Relaxed surfaces of Fe23B6 (Fm-3m)

Miller indices refer to the conventional cell with roughly a = 10.7 Å. A slab's termination, or an adsorbate's site, needn't be the most stable one. Unless it was free, the lattice is the bulk crystal's, which may come from another functional.

A (511) slab (30 B and 115 Fe atoms, net moment 296.2 μB), relaxed in r2SCAN:
145
Lattice="7.5421 0 0 -3.7711 19.595 0 0 0 24.9212" pbc="T T F"
B 0 2.05 7.429
Fe 0 0.114 7.78
Fe -1.434 8.582 7.824
Fe 1.434 8.582 7.824
Fe 0 14.545 7.762
B -1.822 15.532 7.877
B 1.822 15.532 7.877
Fe 0 5.81 8.02
Fe 3.771 11.644 8.118
Fe 1.904 1.842 8.192
Fe 5.638 1.842 8.192
Fe 2.405 4.402 8.276
Fe 5.137 4.402 8.276
Fe 0 16.961 8.348
Fe -1.282 11.049 8.38
Fe 1.282 11.049 8.38
Fe -2.585 17.381 8.431
Fe 2.585 17.381 8.431
Fe -2.032 13.509 8.528
Fe 2.032 13.509 8.528
Fe 0 3.534 8.704
Fe 3.771 9.248 8.832
Fe 3.771 15.214 8.759
B -2.029 19.403 8.798
B 2.029 19.403 8.798
Fe 2.488 6.799 8.996
Fe 5.055 6.799 8.996
Fe 3.771 0.227 9.121
B 0 9.448 9.098
B 3.771 13.178 9.609
Fe 3.771 2.621 9.715
Fe 0 7.345 9.704
Fe -1.311 15.634 9.848
Fe 1.311 15.634 9.848
B 1.699 3.137 9.858
B 5.843 3.137 9.858
Fe 0 13.076 9.919
Fe 3.771 18.965 10.067
Fe 1.766 9.071 10.233
Fe 5.776 9.071 10.233
Fe 2.476 11.589 10.325
Fe 5.066 11.589 10.325
Fe 3.771 5.078 10.414
Fe -1.28 18.167 10.435
Fe 1.28 18.167 10.435
Fe 1.732 1.128 10.506
Fe 5.81 1.128 10.506
Fe 1.186 5.097 10.461
Fe 6.356 5.097 10.461
Fe 0 10.767 10.715
Fe 3.771 16.615 10.865
B 1.686 7.1 10.974
B 5.856 7.1 10.974
Fe 0 2.834 11.106
Fe 3.771 7.556 11.111
Fe -2.507 14.063 11.052
Fe 2.507 14.063 11.052
B 0 16.626 11.181
B 0 0.786 11.65
Fe 2.476 3.349 11.841
Fe 5.066 3.349 11.841
Fe 3.771 9.836 11.75
Fe 0 14.616 11.83
Fe 3.771 0.723 11.913
B -1.705 10.35 11.904
B 1.705 10.35 11.904
Fe 0 6.703 12.155
Fe -1.796 16.311 12.275
Fe 1.796 16.311 12.275
Fe -2.475 18.842 12.379
Fe 2.475 18.842 12.379
Fe 2.475 5.834 12.542
Fe 5.067 5.834 12.542
Fe -1.18 12.338 12.461
Fe 1.18 12.338 12.461
Fe 3.771 12.338 12.461
Fe 1.796 8.364 12.646
Fe 5.746 8.364 12.646
Fe 0 17.972 12.766
Fe 0 4.357 13.008
B -1.705 14.326 13.017
B 1.705 14.326 13.017
Fe 1.295 1.731 13.08
Fe 6.247 1.731 13.08
Fe 0 10.059 13.091
Fe 3.771 14.84 13.171
B 3.771 4.294 13.271
B 0 8.049 13.741
Fe 3.771 2.246 13.815
Fe 3.771 17.119 13.81
Fe 2.507 10.613 13.869
Fe 5.035 10.613 13.869
B -1.686 17.575 13.947
B 1.686 17.575 13.947
Fe 3.771 8.06 14.056
Fe 0 13.908 14.206
Fe 2.039 3.953 14.416
Fe 5.503 3.953 14.416
Fe 0 0.002 14.507
Fe 1.28 6.508 14.486
Fe 6.262 6.508 14.486
Fe -1.186 19.578 14.46
Fe 1.186 19.578 14.46
Fe -2.476 13.087 14.597
Fe 2.476 13.087 14.597
Fe -1.766 15.604 14.688
Fe 1.766 15.604 14.688
Fe 3.771 5.71 14.855
Fe 0 11.599 15.002
B 2.072 1.944 15.063
B 5.47 1.944 15.063
Fe -1.311 9.041 15.073
Fe 1.311 9.041 15.073
Fe 0 2.459 15.206
Fe 0 17.33 15.217
B 3.771 11.497 15.313
Fe 0 4.853 15.8
B 0 15.227 15.824
Fe -2.488 17.876 15.925
Fe 2.488 17.876 15.925
B 2.029 5.272 16.124
B 5.514 5.272 16.124
Fe 3.771 15.428 16.089
Fe 3.771 1.546 16.218
Fe 3.771 9.461 16.162
Fe -2.032 11.166 16.393
Fe 2.032 11.166 16.393
Fe 2.585 7.294 16.49
Fe 4.957 7.294 16.49
Fe -1.282 13.626 16.541
Fe 1.282 13.626 16.541
Fe 1.366 0.678 16.645
Fe 6.176 0.678 16.645
Fe 0 7.714 16.574
Fe 1.867 3.238 16.73
Fe 5.676 3.238 16.73
Fe 3.771 13.031 16.803
Fe 0 18.865 16.902
B 1.822 9.143 17.045
B 5.72 9.143 17.045
Fe 3.771 4.966 17.141
Fe -1.434 16.093 17.098
Fe 1.434 16.093 17.098
Fe 0 10.13 17.159
B 3.771 3.03 17.492

A (100) slab (12 B and 46 Fe atoms, net moment 116.9 μB), relaxed in r2SCAN with the first 20 atoms held:
58
Lattice="7.5421 0 0 0 7.5421 0 0 0 24.5419" pbc="T T F"
Fe 3.771 2.006 10.984
Fe 2.006 3.771 10.984
Fe 5.536 3.771 10.984
Fe 3.771 5.536 10.984
Fe 1.296 1.296 11.57
Fe 6.246 1.296 11.57
Fe 1.296 6.246 11.57
Fe 6.246 6.246 11.57
B 3.771 3.771 12.139
Fe 3.771 0 12.403
Fe 0 3.771 12.403
B 0 0 12.667
Fe 2.475 2.475 13.237
Fe 5.067 2.475 13.237
Fe 2.475 5.067 13.237
Fe 5.067 5.067 13.237
Fe 1.765 0 13.822
Fe 5.778 0 13.822
Fe 0 1.765 13.822
Fe 0 5.778 13.822
Fe 3.771 0 7.259
Fe 0 3.771 7.259
B 3.771 3.771 7.692
Fe 1.301 1.301 7.873
Fe 6.242 1.301 7.873
Fe 1.301 6.242 7.873
Fe 6.242 6.242 7.873
Fe 3.771 1.963 8.496
Fe 1.963 3.771 8.496
Fe 5.579 3.771 8.496
Fe 3.771 5.579 8.496
Fe 0 0 9.744
Fe 2.567 0 9.737
Fe 4.976 0 9.737
B 2.089 2.089 9.72
B 5.453 2.089 9.72
Fe 0 2.567 9.737
Fe 0 4.976 9.737
B 2.089 5.453 9.72
B 5.453 5.453 9.72
Fe 3.771 1.191 15.028
Fe 1.191 3.771 15.028
Fe 3.771 3.771 15.001
Fe 6.351 3.771 15.028
Fe 3.771 6.351 15.028
B 1.666 1.666 15.096
B 5.876 1.666 15.096
B 1.666 5.876 15.096
B 5.876 5.876 15.096
Fe 1.862 0 16.335
Fe 5.68 0 16.335
Fe 0 1.862 16.335
Fe 0 5.68 16.335
Fe 2.506 2.506 16.852
Fe 5.036 2.506 16.852
Fe 2.506 5.036 16.852
Fe 5.036 5.036 16.852
B 0 0 17.087

A (210) slab (30 B and 115 Fe atoms, net moment 295.6 μB), relaxed in r2SCAN:
145
Lattice="10.6662 0 0 -5.3331 11.9252 0 0 0 26.0652" pbc="T T F"
Fe -1.679 5.641 7.191
Fe 7.796 3.466 7.359
Fe -0.207 2.506 7.535
Fe -3.361 9.964 7.618
Fe 6.681 7.567 7.694
Fe 4.16 7.668 7.699
Fe 3.473 10.088 7.696
Fe 6.56 1.518 7.768
Fe 3.818 1.796 7.8
B 0.069 9.089 7.875
Fe 1.275 7.5 8.031
Fe -1.418 7.806 8.009
Fe 5.446 3.905 8.18
B -2.604 11.904 8.244
B 5.337 5.971 8.253
Fe -5.186 11.91 8.334
B 2.48 11.86 8.311
B -0.014 5.892 8.457
Fe 1.35 10.233 8.816
Fe -1.299 10.294 8.757
Fe 1.365 4.195 8.864
Fe 7.261 5.596 8.897
Fe 8.838 1.581 9.006
Fe -1.156 4.215 9
Fe 3.416 5.737 8.973
Fe 1.768 1.631 9.061
Fe 5.387 9.472 9.064
B 5.306 2.137 9.336
B 0.008 2.632 9.599
Fe 2.801 8.375 9.634
Fe -2.835 8.432 9.731
Fe 4.06 0.541 9.847
Fe 6.569 0.545 9.924
Fe 7.183 3.105 9.858
Fe 3.5 3.155 9.859
Fe 5.341 7.257 9.904
Fe 3.52 11.097 9.943
Fe -3.47 11.104 9.961
Fe -1.279 6.447 10.07
Fe 1.224 6.376 10.091
Fe -0.016 8.658 10.325
B -0.002 10.857 10.329
B 2.426 4.785 10.631
Fe 5.352 4.809 10.568
B 8.248 4.758 10.633
Fe -0.005 0.835 10.727
B 5.345 10.636 10.894
Fe -1.272 3.074 11.213
Fe 1.23 3.166 11.17
Fe 4.114 9.02 11.433
Fe 1.781 10.331 11.381
Fe -1.776 10.351 11.398
Fe 5.323 2.332 11.457
Fe 3.498 6.407 11.482
Fe 7.175 6.402 11.47
Fe 6.528 9.026 11.498
B -0.004 6.933 11.698
Fe 2.671 1.227 11.784
Fe 7.965 1.197 11.838
B 5.33 7.373 12.002
Fe 5.33 0.083 12.191
Fe -1.806 7.903 12.214
Fe 1.797 7.901 12.183
Fe 3.512 3.964 12.294
Fe 7.153 3.951 12.296
Fe -1.236 5.329 12.287
Fe 1.273 5.348 12.352
Fe -4.043 11.268 12.47
Fe 4.063 11.26 12.46
B 0.002 3.722 12.777
Fe 0 1.599 12.958
B -2.885 9.548 13.047
Fe 0 9.54 13.033
B 2.885 9.532 13.018
Fe 5.333 5.556 13.107
B 5.331 3.433 13.288
Fe 4.043 7.812 13.595
Fe 6.604 7.82 13.605
Fe 4.06 1.807 13.713
Fe 6.569 1.826 13.778
Fe 1.821 3.191 13.771
Fe 8.846 3.204 13.769
Fe 0.003 7.072 13.874
Fe -1.797 11.179 13.882
Fe 1.806 11.177 13.851
B 5.337 11.707 14.063
Fe -2.632 5.958 14.227
Fe 2.662 5.928 14.282
B 5.337 0.222 14.367
Fe 1.835 0.748 14.584
Fe 8.824 0.753 14.595
Fe 0.01 4.824 14.608
Fe -4.114 10.06 14.632
Fe 4.138 10.055 14.567
Fe -1.781 8.749 14.684
Fe 1.776 8.729 14.668
Fe 4.104 3.989 14.896
Fe 6.605 4.082 14.852
B 5.321 8.444 15.172
Fe 5.338 6.32 15.338
B 2.907 2.37 15.434
B 7.751 2.397 15.432
Fe -0.019 2.347 15.497
B 0.002 8.223 15.737
Fe 0.016 10.422 15.74
Fe 6.613 0.708 15.995
Fe 4.109 0.779 15.974
Fe -1.236 6.61 16.141
Fe -3.52 7.984 16.122
Fe 3.47 7.976 16.104
Fe 1.834 4 16.207
Fe 8.817 4.05 16.207
Fe 1.274 6.614 16.218
Fe 5.325 11.823 16.161
Fe 2.835 10.648 16.334
Fe -2.801 10.705 16.432
B 5.326 4.523 16.467
B 0.027 5.018 16.729
Fe 3.565 5.524 17.004
Fe 5.279 9.608 17.001
Fe 1.917 1.418 17.092
Fe 6.489 2.94 17.065
Fe 7.161 5.574 17.059
Fe 8.738 1.559 17.169
Fe 3.968 2.96 17.201
Fe -1.35 8.847 17.249
Fe 1.299 8.786 17.308
B 5.347 1.264 17.608
Fe 5.186 7.17 17.732
B -0.004 1.184 17.812
B -2.48 7.221 17.755
B 2.604 7.176 17.822
Fe -0.113 3.25 17.885
Fe -1.275 11.58 18.034
Fe 1.418 11.274 18.056
B -0.069 9.992 18.19
Fe 1.515 5.359 18.265
Fe -1.227 5.637 18.297
Fe -3.473 8.993 18.369
Fe 3.361 9.116 18.448
Fe -4.16 11.412 18.366
Fe 3.985 11.513 18.371
Fe 5.54 4.649 18.53
Fe 8.203 3.689 18.706
Fe 7.012 1.514 18.874
